Relaxed structures from a DFT study of an O vacancy near the interface of SiO2 on Si(110)

They can include metastable forms and reference structures, such as a clean host or a free molecule. Learned potentials proposed many of the starting structures, and made any amorphous part.

A periodic cell (H6O72Si152, charge +2), relaxed in r2SCAN:
230
Lattice="10.8886 0 0 0 11.5491 0 -0.1241 0.8352 31.0585" pbc="T T T"
Si 1.557 4.102 0.513
Si 1.534 0.33 0.593
Si 7.961 2.167 0.601
Si 7.987 6.086 0.644
Si 2.947 2.205 0.744
Si 2.889 6.052 0.683
Si 1.459 7.911 0.675
Si 2.751 9.876 0.696
Si 6.659 0.218 0.813
Si 6.698 4.137 0.837
Si 8.109 9.941 0.799
Si 6.725 8.049 0.856
Si 9.523 2.202 2.418
Si 0.052 4.112 2.411
Si 9.544 6.041 2.449
Si 0.038 0.3 2.473
Si 0.018 7.958 2.553
Si 9.566 9.913 2.62
Si 5.372 0.252 2.745
Si 4.09 6.05 2.701
Si 4.013 9.892 2.686
Si 4.076 2.212 2.774
Si 5.421 4.121 2.77
Si 5.407 7.999 2.768
Si 8.199 2.192 4.436
Si 1.306 0.283 4.493
Si 1.301 4.126 4.457
Si 8.204 6.038 4.452
Si 1.312 7.965 4.533
Si 6.829 0.272 4.567
Si 2.653 2.201 4.602
Si 6.847 4.122 4.593
Si 2.67 6.039 4.558
Si 6.841 7.971 4.599
Si 2.652 9.894 4.573
Si 8.196 9.896 4.551
Si -0.026 0.266 6.445
Si 9.503 2.194 6.412
Si 10.858 4.117 6.411
Si 9.502 6.047 6.426
Si 5.431 0.268 6.47
Si 4.061 2.199 6.487
Si 5.439 4.113 6.485
Si 4.062 6.038 6.468
Si -0.026 7.96 6.47
Si 5.431 7.961 6.49
Si 4.059 9.896 6.469
Si 9.511 9.895 6.49
Si 8.135 2.186 8.35
Si 1.332 4.117 8.349
Si 1.338 0.268 8.376
Si 6.769 0.267 8.4
Si 2.7 2.189 8.402
Si 6.772 4.116 8.414
Si 2.704 6.032 8.395
Si 8.13 6.038 8.355
Si 1.342 7.963 8.393
Si 6.764 7.965 8.425
Si 2.704 9.885 8.402
Si 8.131 9.883 8.399
Si 4.042 2.187 10.333
Si 9.49 2.186 10.281
Si -0.039 4.111 10.272
Si 5.408 4.107 10.337
Si 4.045 6.037 10.337
Si 9.488 6.042 10.28
Si -0.027 7.955 10.318
Si 4.043 9.887 10.343
Si 9.496 9.882 10.315
Si -0.035 11.805 10.302
Si 5.407 11.806 10.323
Si 5.407 7.958 10.355
Si 2.657 2.178 12.239
Si 8.126 2.177 12.211
Si 1.307 4.116 12.207
Si 8.127 6.036 12.206
Si 8.14 9.874 12.24
Si 1.303 11.8 12.245
Si 6.772 11.796 12.236
Si 6.768 4.111 12.255
Si 2.678 6.031 12.258
Si 1.315 7.958 12.264
Si 6.763 7.967 12.287
Si 2.674 9.88 12.27
Si 4.043 2.163 14.135
Si 9.493 2.174 14.125
Si -0.053 4.104 14.127
Si 9.47 6.042 14.131
Si 5.389 11.798 14.143
Si 5.383 4.091 14.17
Si 4.051 6.044 14.183
Si -0.041 7.95 14.2
Si 5.38 7.971 14.219
Si 4.008 9.886 14.22
Si 9.469 9.863 14.183
Si -0.053 11.791 14.18
Si 8.154 2.168 16.048
Si 1.436 4.085 15.953
Si 8.015 6.039 15.982
Si 2.745 2.143 16.081
Si 6.745 4.072 16.084
Si 2.7 6.036 16.111
Si 8.027 9.865 16.056
Si 1.298 11.829 16.119
Si 6.742 11.821 16.056
Si 1.29 7.943 16.163
Si 6.632 7.954 16.22
Si 2.648 9.879 16.178
Si 0.079 4.164 17.792
Si 9.448 5.938 17.785
Si 9.568 2.303 17.942
Si 9.388 9.933 17.934
Si 4.09 2.148 18.03
Si 10.659 7.943 17.99
Si 5.432 11.768 18.005
Si 10.792 11.805 18.036
Si 5.437 4.07 18.057
Si 3.97 5.901 18.103
Si 5.219 7.89 18.221
Si 3.967 9.943 18.161
O 8.56 5.524 19.131
H 3.185 2.15 19.222
O 8.612 2.769 19.222
O 0.838 4.303 19.271
O 8.504 10.038 19.334
O 6.42 11.711 19.333
O 0.787 11.59 19.427
O 6.353 4.098 19.453
O 3.085 5.683 19.502
O 3.087 10.276 19.543
O 6.081 7.703 19.642
Si 7.945 4.155 19.733
Si 1.729 5.229 20.237
Si 7.442 10.847 20.226
Si 0.226 7.906 20.276
Si 1.714 10.617 20.318
O 0.959 6.533 20.791
O 1.026 9.237 20.779
H 9.787 7.954 20.912
Si 6.092 8.253 21.151
O 6.685 9.759 21.156
O 8.17 11.902 21.224
O 8.26 4.223 21.313
O 2.023 4.289 21.557
O 1.93 11.451 21.718
O 4.598 8.347 21.792
O 6.919 7.274 22.176
O 3.229 2.056 22.523
Si 7.9 0.898 22.703
Si 8.81 4.761 22.704
O 6.78 2.084 22.758
Si 2.286 3.359 22.789
O 9.201 6.321 22.776
Si 2.19 0.865 22.931
O 0.997 2.184 23.244
O 10.133 3.956 23.172
O 9.329 1.416 23.29
Si 8.087 7.38 23.311
Si 6.291 3.475 23.373
Si 4.445 8.473 23.398
O 8.413 8.959 23.479
O 7.27 11.329 23.641
O 7.572 4.393 23.735
O 3.16 9.36 23.782
Si 10.309 2.524 23.879
O 4.186 6.979 23.998
O 5.792 9.168 24.001
O 2.702 4.117 24.122
Si 7.254 9.84 24.228
O 2.396 11.745 24.351
O 5.225 3.385 24.57
O 0.679 9.914 24.714
Si 2.259 10.178 24.849
O 7.849 6.908 24.858
H 0.246 9.068 24.854
Si 3.835 3.859 25.286
O 10.19 2.638 25.475
Si 3.657 6.786 25.521
O 2.053 7.051 25.618
O 7.557 9.978 25.804
O 10.335 7.228 25.892
O 4.018 5.281 26.014
O 9.151 4.95 26.11
Si 8.855 6.545 26.087
O 3.336 2.679 26.242
H 6.665 0.767 26.326
O 2.83 10.005 26.345
O 4.431 7.903 26.375
Si 9.522 3.499 26.72
Si 0.85 7.065 26.708
Si 6.752 10.949 26.843
O 5.272 10.362 27.02
Si 4.08 9.306 27.116
O 8.186 2.838 27.355
O 8.188 7.085 27.443
O 1.424 1.306 27.531
O 0.937 5.733 27.58
Si 2.71 2.269 27.687
O 1.037 8.292 27.717
O 10.554 3.576 27.954
O 7.496 10.924 28.271
O 9.904 12.052 28.325
O 2.254 3.637 28.424
O 9.707 9.454 28.486
O 3.806 1.477 28.567
Si 0.872 4.466 28.564
Si 7.494 3.372 28.74
O 7.416 4.97 28.653
O 3.862 8.882 28.655
Si 0.586 12.136 28.723
O 5.975 2.841 28.809
Si 7.447 6.567 28.784
O 5.933 7.147 28.851
Si 0.373 9.196 28.866
O 1.145 10.623 28.899
Si 8.967 10.841 28.89
Si 4.789 7.984 29.648
Si 4.851 2.057 29.662
O 0.736 1.359 30.138
O 8.341 2.933 30.059
O 0.636 4.883 30.101
O 8.323 6.981 30.091
O 0.476 8.531 30.328
O 3.801 6.98 30.444
O 5.569 0.892 30.518
O 8.912 10.918 30.497
O 5.549 8.998 30.642
H 3.572 10.71 30.613
O 4.03 3.028 30.661
H 5.625 5.031 30.753

A periodic cell (H6O72Si152, charge +2), relaxed in r2SCAN:
230
Lattice="10.8886 0 0 0 11.5491 0 -0.1241 0.8352 31.0585" pbc="T T T"
Si 1.513 4.096 0.513
Si 1.498 0.315 0.585
Si 7.929 2.152 0.611
Si 7.962 6.081 0.62
Si 1.432 7.898 0.645
Si 2.908 2.198 0.748
Si 2.869 6.039 0.658
Si 2.728 9.863 0.68
Si 6.616 0.21 0.822
Si 6.67 4.135 0.833
Si 6.681 8.041 0.837
Si 8.073 9.929 0.785
Si 9.503 2.2 2.418
Si 0.035 4.108 2.42
Si 9.518 6.042 2.436
Si 0.023 0.289 2.477
Si 0.004 7.95 2.538
Si 9.542 9.909 2.604
Si 4.069 6.046 2.682
Si 3.987 9.884 2.675
Si 5.346 0.241 2.757
Si 4.048 2.21 2.776
Si 5.408 4.111 2.77
Si 5.391 7.987 2.766
Si 8.193 2.184 4.432
Si 8.2 6.033 4.444
Si 1.298 0.281 4.489
Si 1.291 4.128 4.458
Si 2.667 6.032 4.547
Si 1.3 7.964 4.519
Si 8.192 9.89 4.544
Si 6.818 0.271 4.566
Si 2.647 2.195 4.612
Si 6.838 4.123 4.589
Si 6.831 7.971 4.592
Si 2.648 9.883 4.574
Si -0.018 0.259 6.446
Si 9.506 2.196 6.402
Si -0.023 4.112 6.417
Si 9.504 6.049 6.418
Si 5.439 0.263 6.477
Si 4.064 2.202 6.489
Si 5.447 4.11 6.487
Si 4.064 6.043 6.453
Si -0.019 7.954 6.467
Si 5.44 7.957 6.491
Si 4.062 9.897 6.467
Si 9.513 9.896 6.482
Si 8.159 2.181 8.346
Si 1.352 0.273 8.374
Si 6.786 0.27 8.4
Si 2.719 2.186 8.409
Si 1.345 4.122 8.352
Si 6.791 4.12 8.41
Si 2.721 6.032 8.382
Si 8.156 6.034 8.357
Si 1.352 7.97 8.392
Si 6.783 7.97 8.421
Si 2.723 9.882 8.407
Si 8.155 9.88 8.403
Si 4.071 2.194 10.332
Si 9.52 2.192 10.272
Si -0.003 4.109 10.288
Si 5.442 4.106 10.337
Si 4.074 6.045 10.311
Si 9.517 6.049 10.284
Si 0.006 7.957 10.33
Si 4.069 9.892 10.348
Si 9.522 9.891 10.321
Si 0.003 11.802 10.311
Si 5.439 11.803 10.33
Si 5.443 7.957 10.357
Si 8.164 2.177 12.198
Si 1.356 4.123 12.22
Si 2.728 6.034 12.232
Si 8.168 6.037 12.212
Si 1.354 11.807 12.248
Si 6.803 11.806 12.243
Si 2.713 2.178 12.251
Si 6.804 4.119 12.254
Si 1.357 7.969 12.275
Si 6.801 7.977 12.289
Si 2.73 9.879 12.291
Si 8.18 9.878 12.253
Si 9.546 2.185 14.092
Si 0.005 4.105 14.147
Si 9.525 6.049 14.128
Si 4.108 6.055 14.138
Si 4.093 2.174 14.152
Si 5.447 4.093 14.184
Si 0.009 7.956 14.216
Si 5.452 7.971 14.234
Si 9.525 9.882 14.189
Si 0.006 11.799 14.18
Si 5.452 11.8 14.173
Si 4.061 9.89 14.253
Si 8.263 2.185 16.031
Si 1.466 4.096 16
Si 2.736 6.046 16.023
Si 8.132 6.024 16.008
Si 2.785 2.147 16.091
Si 6.822 4.08 16.095
Si 8.128 9.878 16.083
Si 1.334 11.835 16.128
Si 6.833 11.842 16.07
Si 1.314 7.951 16.197
Si 6.755 7.973 16.212
Si 2.686 9.883 16.201
Si 9.546 5.908 17.856
Si 4.067 5.996 17.943
Si 4.136 2.168 18.027
Si 9.669 2.306 17.953
Si 5.468 4.098 18.05
Si 0.243 4.161 17.961
Si 9.445 9.918 18.013
Si 5.494 11.794 18
Si 10.733 7.919 18.087
Si -0.03 11.782 18.077
Si 5.312 7.946 18.159
Si 4.014 9.984 18.18
O 8.521 2.73 19.058
O 8.541 5.489 19.096
H 3.237 2.143 19.219
O 3.103 6.021 19.265
O 6.473 11.715 19.312
O 1.123 4.291 19.364
O 8.541 10.055 19.385
O 0.886 11.554 19.417
O 6.34 4.116 19.462
O 6.061 7.67 19.609
O 3.183 10.315 19.572
Si 7.946 4.104 19.705
Si 2.053 5.303 20.256
Si 7.438 10.843 20.272
Si 0.39 7.856 20.384
Si 1.811 10.645 20.398
O 1.168 9.216 20.791
O 1.146 6.494 20.878
H 9.955 7.884 21.027
Si 6.044 8.211 21.134
O 6.617 9.723 21.094
O 8.411 4.052 21.217
O 8.093 11.889 21.306
O 2.873 4.513 21.393
O 4.553 8.274 21.777
O 1.94 11.473 21.761
O 6.885 7.221 22.11
O 3.115 2.088 22.382
Si 3.59 3.634 22.556
O 6.54 2.039 22.692
Si 8.631 4.613 22.7
Si 7.651 0.867 22.778
O 9.097 6.174 22.754
Si 2.047 1.016 22.956
Si 5.894 3.411 23.283
Si 8.027 7.278 23.28
O 0.659 1.757 23.365
O 9.832 3.771 23.351
O 7.152 4.461 23.378
Si 4.38 8.38 23.391
O 8.344 8.872 23.444
O 8.969 1.313 23.572
O 6.962 11.201 23.558
O 3.13 9.31 23.771
Si 10.162 2.314 23.974
O 3.003 4.084 24.027
O 4.091 6.893 23.987
O 5.752 8.973 24.028
Si 7.169 9.746 24.187
O 2.592 11.812 24.287
H 0.303 9.217 24.641
O 0.714 10.083 24.652
O 5.363 3.279 24.841
O 7.793 6.829 24.839
Si 2.313 10.289 24.775
Si 3.915 3.821 25.353
Si 3.599 6.714 25.526
O 10.134 2.504 25.593
O 1.993 6.957 25.626
O 7.542 9.953 25.747
O 10.275 7.137 25.893
O 9.046 4.862 26.119
O 4.013 5.258 26.104
Si 8.796 6.459 26.059
H 6.646 0.744 26.296
O 3.25 2.711 26.307
O 2.816 10.038 26.303
O 4.349 7.872 26.359
Si 9.457 3.422 26.737
Si 0.792 7.02 26.698
Si 6.732 10.917 26.782
O 5.266 10.311 26.988
Si 4.037 9.296 27.06
O 8.118 2.785 27.407
O 8.137 7.03 27.421
O 1.369 1.295 27.566
Si 2.639 2.277 27.722
O 0.873 5.741 27.659
O 0.988 8.286 27.674
O 10.457 3.575 28.008
O 7.457 10.88 28.233
O 9.856 12.021 28.331
O 2.16 3.608 28.524
O 9.663 9.416 28.505
O 3.727 1.475 28.623
Si 0.782 4.452 28.598
O 3.828 8.894 28.626
O 7.372 4.949 28.73
Si 0.532 12.109 28.728
Si 7.447 3.35 28.762
Si 7.41 6.549 28.766
Si 0.34 9.167 28.838
O 5.926 2.833 28.86
O 5.902 7.141 28.853
O 1.098 10.6 28.924
Si 8.916 10.808 28.864
Si 4.746 7.99 29.606
Si 4.798 2.045 29.682
O 8.301 2.906 30.089
O 8.285 6.994 30.079
O 0.66 1.318 30.165
O 0.541 4.867 30.152
O 0.465 8.49 30.307
O 3.761 6.983 30.421
O 5.513 0.877 30.55
O 8.847 10.905 30.48
O 5.496 8.985 30.643
H 3.554 10.712 30.605
O 4.016 3.029 30.709
H 5.577 5.019 30.77

A periodic cell (H6O72Si152), relaxed in r2SCAN:
230
Lattice="10.8886 0 0 0 11.5491 0 -0.1241 0.8352 31.0585" pbc="T T T"
Si 1.54 4.104 0.504
Si 1.509 0.329 0.6
Si 7.927 2.168 0.641
Si 7.958 6.106 0.644
Si 2.863 6.057 0.692
Si 1.437 7.913 0.678
Si 2.727 9.88 0.706
Si 6.612 0.225 0.82
Si 2.912 2.206 0.758
Si 6.677 4.148 0.846
Si 6.687 8.059 0.847
Si 8.068 9.955 0.785
Si 9.5 2.205 2.441
Si 0.027 4.121 2.406
Si 9.519 6.048 2.449
Si 0.01 0.303 2.478
Si -0.008 7.968 2.553
Si 9.535 9.918 2.608
Si 4.073 6.056 2.705
Si 3.991 9.896 2.696
Si 5.346 0.259 2.759
Si 4.061 2.221 2.778
Si 5.406 4.135 2.781
Si 5.385 8.011 2.77
Si 1.292 0.288 4.495
Si 8.184 2.201 4.457
Si 1.285 4.133 4.457
Si 8.19 6.048 4.459
Si 1.295 7.971 4.534
Si 6.817 0.276 4.574
Si 2.636 2.213 4.604
Si 6.836 4.128 4.6
Si 2.652 6.05 4.559
Si 6.828 7.977 4.596
Si 2.633 9.904 4.582
Si 8.181 9.906 4.552
Si 10.855 0.278 6.45
Si 9.498 2.199 6.424
Si 10.85 4.128 6.419
Si 9.496 6.052 6.43
Si 5.422 0.279 6.477
Si 4.053 2.205 6.487
Si 5.43 4.125 6.49
Si 4.054 6.045 6.463
Si 5.423 7.971 6.49
Si 10.853 7.971 6.475
Si 4.053 9.9 6.472
Si 9.505 9.9 6.489
Si 1.341 0.272 8.377
Si 6.77 0.273 8.404
Si 2.698 2.2 8.405
Si 8.134 2.197 8.36
Si 1.333 4.122 8.356
Si 6.774 4.122 8.413
Si 2.702 6.044 8.391
Si 8.131 6.049 8.364
Si 1.342 7.969 8.394
Si 6.768 7.971 8.422
Si 2.704 9.896 8.408
Si 8.13 9.896 8.402
Si 4.051 2.194 10.33
Si 9.5 2.191 10.286
Si -0.031 4.122 10.287
Si 5.414 4.119 10.334
Si 4.054 6.044 10.321
Si 9.498 6.048 10.287
Si -0.02 7.968 10.324
Si 4.054 9.891 10.346
Si 9.504 9.889 10.317
Si -0.025 11.814 10.305
Si 5.413 11.818 10.328
Si 5.416 7.969 10.354
Si 2.676 2.189 12.24
Si 8.138 2.186 12.214
Si 1.326 4.122 12.223
Si 6.782 4.117 12.247
Si 2.694 6.044 12.24
Si 8.142 6.045 12.218
Si 8.152 9.887 12.247
Si 1.326 11.806 12.244
Si 6.782 11.803 12.241
Si 1.331 7.968 12.269
Si 6.78 7.973 12.282
Si 2.697 9.89 12.28
Si 4.064 2.172 14.135
Si 9.514 2.181 14.122
Si 9.495 6.044 14.14
Si -0.03 4.111 14.152
Si 5.408 4.101 14.163
Si 4.075 6.055 14.15
Si -0.03 7.963 14.205
Si 5.418 7.977 14.222
Si 4.036 9.889 14.235
Si 9.492 9.88 14.186
Si -0.029 11.804 14.175
Si 5.417 11.811 14.159
Si 1.439 4.092 16.002
Si 8.088 6.021 16.021
Si 2.698 6.052 16.044
Si 2.757 2.153 16.073
Si 8.216 2.188 16.067
Si 6.781 4.076 16.07
Si 8.08 9.893 16.079
Si 1.316 11.837 16.117
Si 6.783 11.841 16.072
Si 1.281 7.951 16.178
Si 6.72 7.966 16.199
Si 2.656 9.88 16.182
Si 0.2 4.167 17.949
Si 9.498 5.897 17.868
Si 4.099 2.158 18.015
Si 9.629 2.319 17.993
Si 5.431 4.086 18.009
Si 4.027 5.975 17.968
Si 10.66 7.934 18.036
Si 9.417 9.956 17.988
Si 5.438 11.776 18.001
Si 5.292 7.92 18.148
Si -0.045 11.807 18.061
Si 3.985 9.943 18.157
H 3.198 2.165 19.206
O 8.575 2.748 19.193
O 8.561 5.484 19.171
O 3.112 5.96 19.339
O 6.407 11.688 19.328
O 6.325 4.106 19.4
O 1.068 4.292 19.376
O 8.563 10.14 19.393
O 0.869 11.578 19.417
O 3.121 10.223 19.547
O 6.098 7.649 19.58
Si 7.903 4.118 19.76
Si 1.957 5.33 20.262
Si 0.264 7.872 20.318
Si 7.419 10.864 20.275
Si 1.762 10.603 20.357
O 1.042 6.531 20.832
O 1.035 9.223 20.767
H 9.83 7.878 20.97
Si 6.11 8.171 21.105
O 6.676 9.683 21.093
O 8.143 4.124 21.325
O 8 11.94 21.332
O 2.672 4.606 21.532
O 4.618 8.245 21.753
O 1.97 11.371 21.751
O 6.95 7.173 22.085
O 2.791 2.137 22.36
Si 7.549 0.844 22.824
Si 2.932 3.668 22.792
Si 8.644 4.531 22.785
O 9.133 6.094 22.841
O 6.482 2.051 22.889
Si 1.94 0.891 22.951
O 9.919 3.619 23.177
Si 8.062 7.232 23.285
O 0.504 1.463 23.402
Si 4.427 8.356 23.356
O 8.388 8.831 23.429
O 6.893 11.109 23.528
O 8.849 1.25 23.684
O 4.366 3.762 23.716
O 3.218 9.332 23.747
O 7.375 4.295 23.763
O 4.024 6.888 23.934
Si 10.099 2.218 23.973
O 5.807 8.855 24.048
Si 6.352 3.063 24.244
O 2.087 4.02 24.169
Si 7.201 9.684 24.178
O 2.616 11.788 24.273
H 0.399 9.142 24.58
O 0.782 10.019 24.644
Si 2.375 10.261 24.771
O 7.775 6.843 24.855
Si 3.429 3.893 25.137
Si 3.504 6.759 25.46
O 10.107 2.535 25.569
O 1.922 7.105 25.553
O 7.605 9.934 25.724
O 10.235 7.208 25.908
O 3.764 5.235 25.952
O 3.302 2.649 26.143
Si 8.775 6.491 26.081
O 9.085 4.905 26.159
H 6.612 12.244 26.241
O 2.887 10.026 26.294
O 4.33 7.806 26.353
Si 9.481 3.448 26.746
Si 0.763 7.081 26.681
Si 6.775 10.886 26.758
O 5.348 10.197 26.99
Si 4.076 9.244 27.065
O 8.167 2.803 27.446
O 8.111 7.067 27.434
O 1.431 1.293 27.527
Si 2.711 2.274 27.611
O 0.914 5.752 27.561
O 0.994 8.298 27.701
O 10.533 3.579 27.976
O 7.51 10.93 28.198
O 2.251 3.647 28.345
O 9.91 12.057 28.331
O 3.821 1.509 28.507
Si 0.867 4.471 28.524
O 9.69 9.459 28.506
O 3.838 8.862 28.622
O 7.434 4.97 28.742
Si 0.592 12.138 28.717
Si 7.491 3.372 28.8
Si 7.421 6.568 28.797
O 5.964 2.883 28.89
O 5.897 7.121 28.877
Si 0.36 9.199 28.861
O 1.139 10.621 28.909
Si 8.953 10.856 28.869
Si 4.752 7.983 29.636
Si 4.814 2.07 29.656
O 0.74 1.36 30.137
O 8.339 2.921 30.12
O 0.667 4.885 30.075
O 8.296 7.027 30.096
O 0.47 8.531 30.326
O 3.762 6.991 30.448
O 5.511 0.902 30.533
O 8.853 10.946 30.477
O 3.961 3.021 30.648
O 5.508 9.002 30.635
H 3.545 10.71 30.622
H 5.583 5.028 30.781

A periodic cell (H6O72Si152, charge +1, net moment 1 μB), relaxed in r2SCAN:
230
Lattice="10.8886 0 0 0 11.5491 0 -0.1241 0.8352 31.0585" pbc="T T T"
Si 1.541 4.102 0.518
Si 1.512 0.327 0.598
Si 7.931 2.17 0.64
Si 7.965 6.104 0.649
Si 2.864 6.057 0.688
Si 1.435 7.913 0.675
Si 2.731 9.878 0.704
Si 6.62 0.227 0.829
Si 2.911 2.205 0.768
Si 6.681 4.149 0.848
Si 8.073 9.957 0.793
Si 6.697 8.059 0.85
Si 9.507 2.204 2.439
Si 0.031 4.12 2.414
Si 0.015 0.301 2.475
Si 9.525 6.047 2.454
Si -0.001 7.966 2.556
Si 9.543 9.915 2.611
Si 4.075 6.055 2.701
Si 3.996 9.893 2.695
Si 5.35 0.257 2.764
Si 4.067 2.218 2.782
Si 5.408 4.134 2.782
Si 5.391 8.008 2.769
Si 1.299 0.285 4.494
Si 8.189 2.199 4.456
Si 1.292 4.13 4.462
Si 8.195 6.045 4.462
Si 1.302 7.968 4.536
Si 6.824 0.273 4.576
Si 2.642 2.209 4.607
Si 6.841 4.125 4.599
Si 2.658 6.048 4.56
Si 6.834 7.974 4.597
Si 2.64 9.9 4.582
Si 8.187 9.902 4.553
Si -0.027 0.274 6.449
Si 9.506 2.195 6.423
Si 10.857 4.124 6.422
Si 9.503 6.049 6.434
Si 5.43 0.275 6.479
Si 4.061 2.201 6.489
Si 5.437 4.12 6.491
Si 4.063 6.041 6.464
Si 5.43 7.967 6.492
Si 10.86 7.967 6.477
Si 4.061 9.896 6.473
Si 9.513 9.896 6.489
Si 1.35 0.267 8.376
Si 6.78 0.268 8.405
Si 2.706 2.195 8.406
Si 8.143 2.192 8.36
Si 1.341 4.118 8.358
Si 6.784 4.117 8.414
Si 2.709 6.039 8.391
Si 8.14 6.044 8.368
Si 1.351 7.964 8.396
Si 6.777 7.966 8.423
Si 2.712 9.891 8.408
Si 8.139 9.891 8.403
Si 4.061 2.188 10.33
Si 9.511 2.185 10.286
Si -0.021 4.116 10.29
Si 5.423 4.113 10.333
Si 4.065 6.038 10.32
Si 9.508 6.043 10.292
Si -0.01 7.962 10.327
Si 4.064 9.885 10.346
Si 9.515 9.883 10.317
Si -0.015 11.808 10.305
Si 5.421 11.812 10.328
Si 5.425 7.963 10.354
Si 2.689 2.182 12.241
Si 8.147 2.18 12.214
Si 1.339 4.116 12.225
Si 6.792 4.111 12.245
Si 2.706 6.037 12.239
Si 8.151 6.038 12.223
Si 8.161 9.88 12.245
Si 1.34 11.799 12.243
Si 6.793 11.797 12.239
Si 1.343 7.961 12.271
Si 6.79 7.967 12.283
Si 2.709 9.882 12.281
Si 4.077 2.164 14.137
Si 9.528 2.174 14.119
Si 4.087 6.047 14.149
Si 9.507 6.037 14.147
Si -0.02 4.104 14.154
Si 5.421 4.093 14.162
Si -0.018 7.955 14.207
Si 5.43 7.968 14.225
Si 4.049 9.881 14.237
Si 9.506 9.872 14.181
Si -0.018 11.796 14.171
Si 5.431 11.803 14.16
Si 1.448 4.084 16.006
Si 2.708 6.043 16.041
Si 8.109 6.014 16.038
Si 2.762 2.143 16.07
Si 8.235 2.181 16.066
Si 6.803 4.067 16.066
Si 8.098 9.88 16.076
Si 1.321 11.827 16.115
Si 6.804 11.833 16.069
Si 1.293 7.942 16.18
Si 6.738 7.958 16.201
Si 2.663 9.874 16.182
Si 9.52 5.884 17.89
Si 4.055 5.97 17.948
Si 4.11 2.155 18.005
Si 9.647 2.305 17.993
Si 5.448 4.077 17.993
Si 0.222 4.151 17.96
Si 9.428 9.932 17.989
Si 5.447 11.775 17.984
Si 5.298 7.925 18.137
Si 10.687 7.919 18.055
Si -0.041 11.789 18.058
Si 3.99 9.948 18.152
H 3.223 2.161 19.21
O 8.595 2.729 19.208
O 8.59 5.469 19.208
O 3.163 5.948 19.344
O 6.408 11.689 19.327
O 6.334 4.092 19.401
O 1.103 4.278 19.395
O 8.555 10.102 19.393
O 0.864 11.561 19.424
O 6.076 7.654 19.594
O 3.144 10.245 19.559
Si 7.912 4.098 19.748
Si 2.004 5.325 20.248
Si 7.413 10.841 20.25
Si 0.315 7.857 20.333
Si 1.774 10.601 20.355
O 1.082 9.211 20.792
O 1.106 6.516 20.86
H 9.891 7.852 21.008
Si 6.066 8.191 21.106
O 6.658 9.694 21.109
O 8.115 4.078 21.336
O 8.008 11.922 21.314
O 2.756 4.579 21.524
O 4.57 8.281 21.753
O 1.952 11.399 21.75
O 6.878 7.191 22.118
O 2.852 2.111 22.46
Si 7.531 0.833 22.775
O 6.364 2.001 22.766
Si 2.971 3.654 22.777
Si 8.613 4.569 22.762
O 9.067 6.124 22.823
Si 1.899 0.882 22.968
O 9.878 3.7 23.244
Si 8.008 7.266 23.294
O 0.469 1.532 23.358
Si 4.38 8.383 23.353
O 8.336 8.86 23.444
O 6.869 11.152 23.543
O 8.762 1.376 23.646
O 7.258 4.323 23.697
O 4.501 3.7 23.783
O 3.148 9.321 23.764
Si 6.173 3.147 23.891
O 4.028 6.897 23.939
Si 10.065 2.264 23.975
O 5.749 8.911 24.049
O 2.212 4.088 24.158
Si 7.151 9.714 24.191
O 2.518 11.774 24.309
H 0.31 9.123 24.656
O 0.711 9.995 24.677
Si 2.302 10.237 24.801
O 7.755 6.842 24.859
Si 3.45 3.921 25.214
Si 3.53 6.792 25.477
O 10.093 2.524 25.573
O 1.941 7.069 25.584
O 7.556 9.966 25.732
O 10.241 7.188 25.879
O 3.858 5.261 25.962
O 9.063 4.892 26.121
Si 8.774 6.489 26.079
H 6.601 0.734 26.241
O 3.344 2.651 26.16
O 4.351 7.851 26.347
O 2.841 10.014 26.313
Si 0.754 7.068 26.691
Si 9.461 3.448 26.751
Si 6.745 10.925 26.775
O 5.297 10.276 26.989
Si 4.06 9.276 27.084
O 8.128 2.812 27.418
O 8.13 7.065 27.435
O 1.427 1.29 27.507
Si 2.705 2.259 27.635
O 0.885 5.736 27.561
O 0.966 8.292 27.698
O 10.508 3.575 27.978
O 7.495 10.964 28.199
O 2.237 3.652 28.312
O 9.903 12.069 28.323
O 3.815 1.498 28.517
Si 0.846 4.462 28.537
O 9.67 9.473 28.496
O 3.839 8.867 28.628
O 7.419 4.972 28.708
Si 0.586 12.136 28.71
Si 7.468 3.375 28.795
Si 7.421 6.57 28.798
O 5.938 2.886 28.861
O 5.9 7.133 28.856
Si 0.337 9.201 28.862
O 1.128 10.618 28.884
Si 8.942 10.873 28.871
Si 4.758 7.983 29.642
Si 4.811 2.072 29.668
O 0.758 1.364 30.12
O 8.32 2.92 30.103
O 0.663 4.868 30.083
O 8.299 7.015 30.093
O 0.455 8.539 30.323
O 3.767 6.986 30.44
O 5.522 0.911 30.533
O 8.85 10.959 30.474
O 3.949 3.029 30.638
O 5.521 9.002 30.63
H 3.544 10.709 30.615
H 5.596 5.029 30.774
